Relaxed structures from a DFT study of the etch step *TiF + HF(g) → *TiF-F + H (on 1 OH) (HF splitting its H-F bond; once the site has reacted with 1 HF) on bare anatase TiO2(001)

They can include metastable forms and reference structures, such as a clean host or a free molecule. Learned potentials proposed many of the starting structures, and made any amorphous part.

A slab (72 O and 36 Ti atoms), relaxed in r2SCAN+rVV10 with the first 54 atoms held:
108
Lattice="11.3252 0 0 0 11.3252 0 0 0 22.5" pbc="T T F"
O 3.769 2.027 6
O 7.544 2.027 6
O 11.319 2.027 6
O 3.769 5.802 6
O 7.544 5.802 6
O 11.319 5.802 6
O 3.769 9.577 6
O 7.544 9.577 6
O 11.319 9.577 6
Ti 3.769 3.681 6.552
Ti 7.544 3.681 6.552
Ti 11.319 3.681 6.552
Ti 3.769 7.456 6.552
Ti 7.544 7.456 6.552
Ti 11.319 7.456 6.552
Ti 3.769 11.231 6.552
Ti 7.544 11.231 6.552
Ti 11.319 11.231 6.552
O 1.882 0.134 6.915
O 5.657 0.134 6.915
O 9.432 0.134 6.915
O 1.882 3.909 6.915
O 5.657 3.909 6.915
O 9.432 3.909 6.915
O 1.882 7.684 6.915
O 5.657 7.684 6.915
O 9.432 7.684 6.915
O 3.769 3.637 8.476
O 7.544 3.637 8.476
O 11.319 3.637 8.476
O 3.769 7.412 8.476
O 7.544 7.412 8.476
O 11.319 7.412 8.476
O 3.769 11.187 8.476
O 7.544 11.187 8.476
O 11.319 11.187 8.476
Ti 1.881 3.761 8.87
Ti 5.657 3.761 8.87
Ti 9.432 3.761 8.87
Ti 1.881 7.536 8.87
Ti 5.657 7.536 8.87
Ti 9.432 7.536 8.87
Ti 1.881 11.311 8.87
Ti 5.657 11.311 8.87
Ti 9.432 11.311 8.87
O 1.881 1.839 9.29
O 5.657 1.839 9.29
O 9.432 1.839 9.29
O 1.881 5.614 9.29
O 5.657 5.614 9.29
O 9.432 5.614 9.29
O 1.881 9.389 9.29
O 5.657 9.389 9.29
O 9.432 9.389 9.29
O 1.886 3.727 10.857
O 5.662 3.726 10.857
O 9.436 3.726 10.856
O 1.886 7.502 10.857
O 5.661 7.502 10.857
O 9.436 7.501 10.857
O 1.886 11.277 10.857
O 5.661 11.276 10.857
O 9.436 11.277 10.857
Ti 1.885 1.874 11.276
Ti 5.66 1.875 11.276
Ti 9.435 1.876 11.276
Ti 1.885 5.649 11.275
Ti 5.661 5.65 11.276
Ti 9.436 5.651 11.276
Ti 1.886 9.424 11.276
Ti 5.661 9.425 11.276
Ti 9.436 9.426 11.276
O 3.773 1.746 11.668
O 7.548 1.746 11.669
O 11.323 1.747 11.669
O 3.773 5.521 11.668
O 7.548 5.521 11.669
O 11.323 5.521 11.669
O 3.773 9.296 11.669
O 7.548 9.297 11.669
O 11.323 9.297 11.669
O 1.885 2.026 13.231
O 5.66 2.026 13.231
O 9.435 2.027 13.231
O 1.885 5.801 13.231
O 5.661 5.801 13.231
O 9.436 5.801 13.231
O 1.885 9.576 13.231
O 5.66 9.576 13.231
O 9.435 9.576 13.231
Ti 3.773 1.795 13.592
Ti 7.548 1.795 13.592
Ti 11.323 1.795 13.592
Ti 3.773 5.57 13.592
Ti 7.548 5.57 13.592
Ti 11.323 5.57 13.592
Ti 3.773 9.345 13.592
Ti 7.548 9.345 13.592
Ti 11.323 9.345 13.592
O 3.772 0.143 14.146
O 7.548 0.143 14.147
O 11.323 0.144 14.146
O 3.773 3.919 14.147
O 7.548 3.919 14.147
O 11.323 3.918 14.147
O 3.773 7.694 14.147
O 7.548 7.694 14.147
O 11.323 7.694 14.146

A slab (1 F, 1 H, 72 O and 36 Ti atoms), relaxed in r2SCAN+rVV10 with the first 54 atoms held:
110
Lattice="11.3252 0 0 0 11.3252 0 0 0 22.5" pbc="T T F"
O 3.769 2.027 6
O 7.544 2.027 6
O 11.319 2.027 6
O 3.769 5.802 6
O 7.544 5.802 6
O 11.319 5.802 6
O 3.769 9.577 6
O 7.544 9.577 6
O 11.319 9.577 6
Ti 3.769 3.681 6.552
Ti 7.544 3.681 6.552
Ti 11.319 3.681 6.552
Ti 3.769 7.456 6.552
Ti 7.544 7.456 6.552
Ti 11.319 7.456 6.552
Ti 3.769 11.231 6.552
Ti 7.544 11.231 6.552
Ti 11.319 11.231 6.552
O 1.882 0.134 6.915
O 5.657 0.134 6.915
O 9.432 0.134 6.915
O 1.882 3.909 6.915
O 5.657 3.909 6.915
O 9.432 3.909 6.915
O 1.882 7.684 6.915
O 5.657 7.684 6.915
O 9.432 7.684 6.915
O 3.769 3.637 8.476
O 7.544 3.637 8.476
O 11.319 3.637 8.476
O 3.769 7.412 8.476
O 7.544 7.412 8.476
O 11.319 7.412 8.476
O 3.769 11.187 8.476
O 7.544 11.187 8.476
O 11.319 11.187 8.476
Ti 1.881 3.761 8.87
Ti 5.657 3.761 8.87
Ti 9.432 3.761 8.87
Ti 1.881 7.536 8.87
Ti 5.657 7.536 8.87
Ti 9.432 7.536 8.87
Ti 1.881 11.311 8.87
Ti 5.657 11.311 8.87
Ti 9.432 11.311 8.87
O 1.881 1.839 9.29
O 5.657 1.839 9.29
O 9.432 1.839 9.29
O 1.881 5.614 9.29
O 5.657 5.614 9.29
O 9.432 5.614 9.29
O 1.881 9.389 9.29
O 5.657 9.389 9.29
O 9.432 9.389 9.29
O 1.813 3.728 10.872
O 5.66 3.725 10.859
O 9.505 3.728 10.872
O 1.892 7.506 10.852
O 5.659 7.497 10.859
O 9.426 7.506 10.852
O 1.921 11.277 10.85
O 5.659 11.285 10.86
O 9.398 11.277 10.85
Ti 1.914 9.41 11.248
Ti 9.404 9.412 11.248
Ti 1.849 1.863 11.277
Ti 5.659 1.879 11.291
Ti 9.469 1.864 11.278
Ti 1.844 5.638 11.29
Ti 5.659 5.648 11.288
Ti 9.474 5.639 11.29
Ti 5.659 9.427 11.268
O 11.322 9.364 11.622
O 11.321 1.664 11.677
O 3.754 1.783 11.685
O 7.564 1.783 11.685
O 3.761 5.513 11.678
O 7.557 5.513 11.678
O 11.322 5.668 11.714
O 3.784 9.297 11.658
O 7.534 9.297 11.658
O 5.659 1.991 13.243
O 1.87 5.822 13.242
O 5.659 5.773 13.245
O 9.448 5.822 13.242
O 1.889 9.536 13.196
O 9.429 9.536 13.196
O 5.659 9.576 13.227
O 1.828 1.95 13.254
O 9.49 1.95 13.254
Ti 11.322 9.464 13.511
Ti 3.756 1.785 13.596
Ti 7.562 1.785 13.596
Ti 3.758 5.551 13.588
Ti 7.56 5.551 13.588
Ti 3.78 9.341 13.591
Ti 7.538 9.341 13.591
Ti 11.321 1.528 13.691
Ti 11.322 6.093 13.73
O 3.756 0.123 14.135
O 7.562 0.123 14.135
O 3.739 3.884 14.114
O 7.579 3.884 14.114
O 3.779 7.692 14.136
O 7.539 7.692 14.136
O 11.321 11.186 14.243
O 11.322 7.819 14.27
F 11.322 2.512 15.214
O 11.322 5.131 15.207
H 11.322 4.166 15.354

A slab (1 F, 1 H, 72 O and 36 Ti atoms), relaxed in r2SCAN+rVV10 with the first 54 atoms held:
110
Lattice="11.3252 0 0 0 11.3252 0 0 0 22.5" pbc="T T F"
O 3.769 2.027 6
O 7.544 2.027 6
O 11.319 2.027 6
O 3.769 5.802 6
O 7.544 5.802 6
O 11.319 5.802 6
O 3.769 9.577 6
O 7.544 9.577 6
O 11.319 9.577 6
Ti 3.769 3.681 6.552
Ti 7.544 3.681 6.552
Ti 11.319 3.681 6.552
Ti 3.769 7.456 6.552
Ti 7.544 7.456 6.552
Ti 11.319 7.456 6.552
Ti 3.769 11.231 6.552
Ti 7.544 11.231 6.552
Ti 11.319 11.231 6.552
O 1.882 0.134 6.915
O 5.657 0.134 6.915
O 9.432 0.134 6.915
O 1.882 3.909 6.915
O 5.657 3.909 6.915
O 9.432 3.909 6.915
O 1.882 7.684 6.915
O 5.657 7.684 6.915
O 9.432 7.684 6.915
O 3.769 3.637 8.476
O 7.544 3.637 8.476
O 11.319 3.637 8.476
O 3.769 7.412 8.476
O 7.544 7.412 8.476
O 11.319 7.412 8.476
O 3.769 11.187 8.476
O 7.544 11.187 8.476
O 11.319 11.187 8.476
Ti 1.881 3.761 8.87
Ti 5.657 3.761 8.87
Ti 9.432 3.761 8.87
Ti 1.881 7.536 8.87
Ti 5.657 7.536 8.87
Ti 9.432 7.536 8.87
Ti 1.881 11.311 8.87
Ti 5.657 11.311 8.87
Ti 9.432 11.311 8.87
O 1.881 1.839 9.29
O 5.657 1.839 9.29
O 9.432 1.839 9.29
O 1.881 5.614 9.29
O 5.657 5.614 9.29
O 9.432 5.614 9.29
O 1.881 9.389 9.29
O 5.657 9.389 9.29
O 9.432 9.389 9.29
O 1.896 3.731 10.852
O 5.66 3.72 10.858
O 9.423 3.73 10.852
O 1.919 7.502 10.852
O 5.659 7.507 10.861
O 9.4 7.501 10.852
O 1.814 11.284 10.873
O 5.659 11.28 10.861
O 9.505 11.284 10.873
Ti 1.914 5.636 11.246
Ti 9.404 5.639 11.247
Ti 1.853 1.856 11.278
Ti 5.659 1.873 11.288
Ti 9.464 1.859 11.278
Ti 5.659 5.653 11.266
Ti 1.84 9.408 11.289
Ti 5.66 9.429 11.294
Ti 9.481 9.411 11.29
O 11.322 5.618 11.617
O 3.756 1.752 11.682
O 7.562 1.751 11.682
O 11.322 1.939 11.699
O 3.784 5.523 11.656
O 7.534 5.523 11.656
O 11.322 9.247 11.682
O 3.76 9.329 11.681
O 7.558 9.329 11.681
O 5.659 1.982 13.244
O 1.888 5.726 13.196
O 9.43 5.726 13.196
O 5.659 5.763 13.229
O 1.846 9.466 13.246
O 5.659 9.525 13.247
O 9.472 9.467 13.246
O 1.848 1.995 13.259
O 9.47 1.996 13.259
Ti 11.322 5.703 13.508
Ti 3.761 1.766 13.594
Ti 7.557 1.766 13.594
Ti 3.779 5.543 13.588
Ti 7.539 5.543 13.589
Ti 3.754 9.301 13.59
Ti 7.564 9.301 13.59
Ti 11.322 2.319 13.679
Ti 11.322 9.078 13.753
O 3.745 0.102 14.113
O 7.573 0.102 14.114
O 3.769 3.888 14.137
O 7.549 3.888 14.137
O 3.763 7.632 14.119
O 7.555 7.632 14.119
O 11.322 3.999 14.234
O 11.322 7.364 14.273
F 11.322 1.324 15.182
O 11.322 10.006 15.261
H 11.321 10.968 15.408

A slab (2 F, 2 H, 72 O and 36 Ti atoms), relaxed in r2SCAN+rVV10 with the first 54 atoms held:
112
Lattice="11.3252 0 0 0 11.3252 0 0 0 25" pbc="T T F"
O 3.769 2.027 6
O 7.544 2.027 6
O 11.319 2.027 6
O 3.769 5.802 6
O 7.544 5.802 6
O 11.319 5.802 6
O 3.769 9.577 6
O 7.544 9.577 6
O 11.319 9.577 6
Ti 3.769 3.681 6.552
Ti 7.544 3.681 6.552
Ti 11.319 3.681 6.552
Ti 3.769 7.456 6.552
Ti 7.544 7.456 6.552
Ti 11.319 7.456 6.552
Ti 3.769 11.231 6.552
Ti 7.544 11.231 6.552
Ti 11.319 11.231 6.552
O 1.882 0.134 6.915
O 5.657 0.134 6.915
O 9.432 0.134 6.915
O 1.882 3.909 6.915
O 5.657 3.909 6.915
O 9.432 3.909 6.915
O 1.882 7.684 6.915
O 5.657 7.684 6.915
O 9.432 7.684 6.915
O 3.769 3.637 8.476
O 7.544 3.637 8.476
O 11.319 3.637 8.476
O 3.769 7.412 8.476
O 7.544 7.412 8.476
O 11.319 7.412 8.476
O 3.769 11.187 8.476
O 7.544 11.187 8.476
O 11.319 11.187 8.476
Ti 1.881 3.761 8.87
Ti 5.657 3.761 8.87
Ti 9.432 3.761 8.87
Ti 1.881 7.536 8.87
Ti 5.657 7.536 8.87
Ti 9.432 7.536 8.87
Ti 1.881 11.311 8.87
Ti 5.657 11.311 8.87
Ti 9.432 11.311 8.87
O 1.881 1.839 9.29
O 5.657 1.839 9.29
O 9.432 1.839 9.29
O 1.881 5.614 9.29
O 5.657 5.614 9.29
O 9.432 5.614 9.29
O 1.881 9.389 9.29
O 5.657 9.389 9.29
O 9.432 9.389 9.29
O 9.445 7.507 10.846
O 1.81 3.721 10.872
O 5.666 3.721 10.865
O 9.5 3.725 10.874
O 1.893 7.507 10.853
O 5.635 7.501 10.851
O 1.933 11.282 10.852
O 5.666 11.289 10.865
O 9.378 11.275 10.851
Ti 1.917 9.413 11.245
Ti 9.4 9.404 11.243
Ti 1.854 1.868 11.278
Ti 5.691 1.881 11.315
Ti 9.432 1.858 11.279
Ti 1.848 5.64 11.286
Ti 5.66 5.649 11.284
Ti 9.467 5.635 11.287
Ti 5.653 9.426 11.264
O 7.531 9.27 11.65
O 11.321 9.366 11.614
O 0.002 1.64 11.678
O 3.755 1.792 11.719
O 7.56 1.801 11.727
O 3.755 5.499 11.669
O 7.554 5.554 11.653
O 0.001 5.655 11.71
O 3.779 9.304 11.656
O 9.486 1.919 13.222
O 1.873 5.825 13.236
O 5.643 5.814 13.223
O 9.455 5.849 13.226
O 1.885 9.532 13.192
O 9.43 9.511 13.192
O 5.652 9.553 13.222
O 1.804 1.991 13.302
O 5.681 1.969 13.289
Ti 11.32 9.442 13.499
Ti 3.772 1.794 13.612
Ti 3.76 5.556 13.581
Ti 7.552 5.617 13.581
Ti 3.775 9.342 13.593
Ti 7.533 9.324 13.578
Ti 0.004 1.507 13.651
Ti 7.584 1.737 13.706
Ti 11.322 6.077 13.711
O 7.543 0.037 14.074
O 3.746 0.126 14.141
O 3.752 3.891 14.119
O 7.558 3.974 14.082
O 3.764 7.696 14.142
O 7.535 7.689 14.176
O 0.003 11.181 14.216
O 0.009 7.802 14.262
O 11.321 5.085 15.177
F 10.972 2.428 15.276
H 11.247 4.133 15.353
H 9.459 2.238 15.578
F 8.524 2.013 15.681

A slab (2 F, 2 H, 72 O and 36 Ti atoms), relaxed in r2SCAN+rVV10 with the first 54 atoms held:
112
Lattice="11.3252 0 0 0 11.3252 0 0 0 25" pbc="T T F"
O 3.769 2.027 6
O 7.544 2.027 6
O 11.319 2.027 6
O 3.769 5.802 6
O 7.544 5.802 6
O 11.319 5.802 6
O 3.769 9.577 6
O 7.544 9.577 6
O 11.319 9.577 6
Ti 3.769 3.681 6.552
Ti 7.544 3.681 6.552
Ti 11.319 3.681 6.552
Ti 3.769 7.456 6.552
Ti 7.544 7.456 6.552
Ti 11.319 7.456 6.552
Ti 3.769 11.231 6.552
Ti 7.544 11.231 6.552
Ti 11.319 11.231 6.552
O 1.882 0.134 6.915
O 5.657 0.134 6.915
O 9.432 0.134 6.915
O 1.882 3.909 6.915
O 5.657 3.909 6.915
O 9.432 3.909 6.915
O 1.882 7.684 6.915
O 5.657 7.684 6.915
O 9.432 7.684 6.915
O 3.769 3.637 8.476
O 7.544 3.637 8.476
O 11.319 3.637 8.476
O 3.769 7.412 8.476
O 7.544 7.412 8.476
O 11.319 7.412 8.476
O 3.769 11.187 8.476
O 7.544 11.187 8.476
O 11.319 11.187 8.476
Ti 1.881 3.761 8.87
Ti 5.657 3.761 8.87
Ti 9.432 3.761 8.87
Ti 1.881 7.536 8.87
Ti 5.657 7.536 8.87
Ti 9.432 7.536 8.87
Ti 1.881 11.311 8.87
Ti 5.657 11.311 8.87
Ti 9.432 11.311 8.87
O 1.881 1.839 9.29
O 5.657 1.839 9.29
O 9.432 1.839 9.29
O 1.881 5.614 9.29
O 5.657 5.614 9.29
O 9.432 5.614 9.29
O 1.881 9.389 9.29
O 5.657 9.389 9.29
O 9.432 9.389 9.29
O 9.457 7.507 10.846
O 1.814 3.724 10.874
O 5.651 3.73 10.855
O 9.507 3.732 10.867
O 1.896 7.514 10.856
O 5.621 7.498 10.853
O 1.912 11.275 10.853
O 5.726 11.285 10.875
O 9.336 11.277 10.867
Ti 1.843 1.859 11.292
Ti 5.702 1.87 11.306
Ti 9.426 1.853 11.292
Ti 1.847 5.636 11.279
Ti 5.626 5.635 11.261
Ti 9.501 5.625 11.262
Ti 1.914 9.414 11.262
Ti 5.689 9.419 11.269
Ti 9.37 9.401 11.252
O 7.555 5.579 11.633
O 11.304 9.394 11.638
O 11.307 1.669 11.687
O 3.764 1.77 11.692
O 7.564 1.917 11.727
O 3.748 5.513 11.666
O 0.007 5.671 11.698
O 7.532 9.219 11.665
O 3.798 9.337 11.676
O 5.65 5.73 13.208
O 1.868 5.809 13.238
O 9.457 5.779 13.21
O 9.377 9.448 13.219
O 1.884 9.508 13.21
O 1.829 1.917 13.262
O 5.674 2.018 13.251
O 9.467 1.976 13.261
O 5.714 9.496 13.253
Ti 7.558 5.671 13.511
Ti 11.309 9.45 13.514
Ti 3.77 1.766 13.588
Ti 3.749 5.542 13.587
Ti 3.795 9.331 13.596
Ti 11.302 1.527 13.69
Ti 7.561 2.287 13.734
Ti 0.002 6.073 13.725
Ti 7.539 9.063 13.685
O 3.792 0.089 14.103
O 3.73 3.877 14.102
O 3.788 7.671 14.123
O 7.53 7.401 14.231
O 11.268 11.174 14.219
O 7.58 4.014 14.25
O 11.31 7.795 14.261
O 7.549 1.331 15.211
F 0.008 2.505 15.211
O 11.316 5.115 15.2
F 7.573 10.044 15.205
H 7.556 0.37 15.381
H 11.316 4.153 15.37

A slab (2 F, 2 H, 72 O and 36 Ti atoms), relaxed in r2SCAN+rVV10 with the first 54 atoms held:
112
Lattice="11.3252 0 0 0 11.3252 0 0 0 25" pbc="T T F"
O 3.769 2.027 6
O 7.544 2.027 6
O 11.319 2.027 6
O 3.769 5.802 6
O 7.544 5.802 6
O 11.319 5.802 6
O 3.769 9.577 6
O 7.544 9.577 6
O 11.319 9.577 6
Ti 3.769 3.681 6.552
Ti 7.544 3.681 6.552
Ti 11.319 3.681 6.552
Ti 3.769 7.456 6.552
Ti 7.544 7.456 6.552
Ti 11.319 7.456 6.552
Ti 3.769 11.231 6.552
Ti 7.544 11.231 6.552
Ti 11.319 11.231 6.552
O 1.882 0.134 6.915
O 5.657 0.134 6.915
O 9.432 0.134 6.915
O 1.882 3.909 6.915
O 5.657 3.909 6.915
O 9.432 3.909 6.915
O 1.882 7.684 6.915
O 5.657 7.684 6.915
O 9.432 7.684 6.915
O 3.769 3.637 8.476
O 7.544 3.637 8.476
O 11.319 3.637 8.476
O 3.769 7.412 8.476
O 7.544 7.412 8.476
O 11.319 7.412 8.476
O 3.769 11.187 8.476
O 7.544 11.187 8.476
O 11.319 11.187 8.476
Ti 1.881 3.761 8.87
Ti 5.657 3.761 8.87
Ti 9.432 3.761 8.87
Ti 1.881 7.536 8.87
Ti 5.657 7.536 8.87
Ti 9.432 7.536 8.87
Ti 1.881 11.311 8.87
Ti 5.657 11.311 8.87
Ti 9.432 11.311 8.87
O 1.881 1.839 9.29
O 5.657 1.839 9.29
O 9.432 1.839 9.29
O 1.881 5.614 9.29
O 5.657 5.614 9.29
O 9.432 5.614 9.29
O 1.881 9.389 9.29
O 5.657 9.389 9.29
O 9.432 9.389 9.29
O 1.946 7.51 10.847
O 9.413 11.276 10.84
O 1.834 3.731 10.87
O 5.66 3.723 10.861
O 9.479 3.726 10.875
O 5.671 7.5 10.864
O 9.369 7.514 10.85
O 1.897 11.273 10.853
O 5.666 11.283 10.856
Ti 1.926 9.399 11.245
Ti 9.399 9.41 11.238
Ti 1.833 1.859 11.27
Ti 5.656 1.877 11.284
Ti 9.474 1.856 11.261
Ti 1.826 5.636 11.291
Ti 5.662 5.648 11.292
Ti 9.492 5.641 11.291
Ti 5.667 9.427 11.269
O 11.313 1.735 11.635
O 11.321 5.752 11.625
O 11.317 9.305 11.604
O 3.757 1.772 11.681
O 7.559 1.775 11.696
O 3.773 5.515 11.688
O 7.55 5.505 11.687
O 3.79 9.314 11.657
O 7.545 9.325 11.674
O 5.65 1.962 13.249
O 1.867 5.786 13.249
O 9.446 5.797 13.248
O 1.887 9.519 13.199
O 5.657 9.576 13.231
O 9.454 9.642 13.216
O 9.483 1.821 13.279
O 1.838 1.93 13.253
O 5.666 5.758 13.266
F 11.287 3.819 13.384
Ti 11.301 9.397 13.469
Ti 3.753 1.781 13.587
Ti 7.538 1.764 13.603
Ti 3.759 5.527 13.583
Ti 7.565 5.517 13.582
Ti 3.784 9.328 13.59
Ti 7.539 9.374 13.607
Ti 11.295 1.948 13.708
Ti 11.321 5.915 13.785
O 3.742 3.85 14.106
O 7.592 3.838 14.097
O 3.78 7.679 14.126
O 7.567 7.726 14.132
O 11.308 7.734 14.119
O 3.699 0.112 14.159
O 7.522 0.109 14.178
O 0.221 11.276 14.193
H 1.173 11.288 14.396
F 0.005 2.362 15.461
O 0.002 5.323 15.473
H 0.007 4.378 15.691

A slab (2 F, 2 H, 72 O and 36 Ti atoms), relaxed in r2SCAN+rVV10 with the first 54 atoms held:
112
Lattice="11.3252 0 0 0 11.3252 0 0 0 25" pbc="T T F"
O 3.769 2.027 6
O 7.544 2.027 6
O 11.319 2.027 6
O 3.769 5.802 6
O 7.544 5.802 6
O 11.319 5.802 6
O 3.769 9.577 6
O 7.544 9.577 6
O 11.319 9.577 6
Ti 3.769 3.681 6.552
Ti 7.544 3.681 6.552
Ti 11.319 3.681 6.552
Ti 3.769 7.456 6.552
Ti 7.544 7.456 6.552
Ti 11.319 7.456 6.552
Ti 3.769 11.231 6.552
Ti 7.544 11.231 6.552
Ti 11.319 11.231 6.552
O 1.882 0.134 6.915
O 5.657 0.134 6.915
O 9.432 0.134 6.915
O 1.882 3.909 6.915
O 5.657 3.909 6.915
O 9.432 3.909 6.915
O 1.882 7.684 6.915
O 5.657 7.684 6.915
O 9.432 7.684 6.915
O 3.769 3.637 8.476
O 7.544 3.637 8.476
O 11.319 3.637 8.476
O 3.769 7.412 8.476
O 7.544 7.412 8.476
O 11.319 7.412 8.476
O 3.769 11.187 8.476
O 7.544 11.187 8.476
O 11.319 11.187 8.476
Ti 1.881 3.761 8.87
Ti 5.657 3.761 8.87
Ti 9.432 3.761 8.87
Ti 1.881 7.536 8.87
Ti 5.657 7.536 8.87
Ti 9.432 7.536 8.87
Ti 1.881 11.311 8.87
Ti 5.657 11.311 8.87
Ti 9.432 11.311 8.87
O 1.881 1.839 9.29
O 5.657 1.839 9.29
O 9.432 1.839 9.29
O 1.881 5.614 9.29
O 5.657 5.614 9.29
O 9.432 5.614 9.29
O 1.881 9.389 9.29
O 5.657 9.389 9.29
O 9.432 9.389 9.29
O 1.945 7.509 10.846
O 9.416 11.277 10.842
O 1.841 3.731 10.87
O 5.66 3.723 10.863
O 9.472 3.727 10.875
O 5.673 7.5 10.863
O 9.37 7.514 10.85
O 1.894 11.274 10.856
O 5.666 11.283 10.857
Ti 1.932 9.399 11.241
Ti 9.396 9.411 11.233
Ti 1.823 1.86 11.275
Ti 5.656 1.877 11.288
Ti 9.482 1.858 11.267
Ti 1.823 5.635 11.288
Ti 5.662 5.649 11.293
Ti 9.496 5.64 11.288
Ti 5.669 9.427 11.266
O 11.312 1.754 11.635
O 11.321 5.736 11.604
O 11.317 9.305 11.59
O 3.755 1.769 11.687
O 7.559 1.772 11.701
O 3.773 5.519 11.69
O 7.55 5.508 11.689
O 3.793 9.313 11.654
O 7.545 9.325 11.673
O 1.889 9.493 13.192
O 5.658 9.571 13.231
O 9.455 9.634 13.213
O 9.486 1.833 13.283
O 1.832 1.937 13.261
O 5.648 1.955 13.255
O 1.858 5.786 13.252
O 5.667 5.763 13.268
O 9.455 5.794 13.251
Ti 11.301 9.395 13.448
F 11.291 3.836 13.512
Ti 3.748 1.776 13.587
Ti 7.541 1.762 13.604
Ti 3.758 5.528 13.582
Ti 7.565 5.517 13.58
Ti 3.785 9.326 13.589
Ti 7.539 9.376 13.606
Ti 11.294 1.956 13.755
Ti 11.321 5.915 13.804
O 7.586 3.839 14.093
O 3.746 3.852 14.101
O 3.78 7.678 14.138
O 7.573 7.73 14.143
O 11.307 7.726 14.117
O 3.689 0.1 14.152
O 7.528 0.103 14.177
O 0.231 11.247 14.151
H 1.184 11.268 14.348
F 11.316 2.179 15.507
O 11.323 5.442 15.547
H 11.315 6.125 16.225
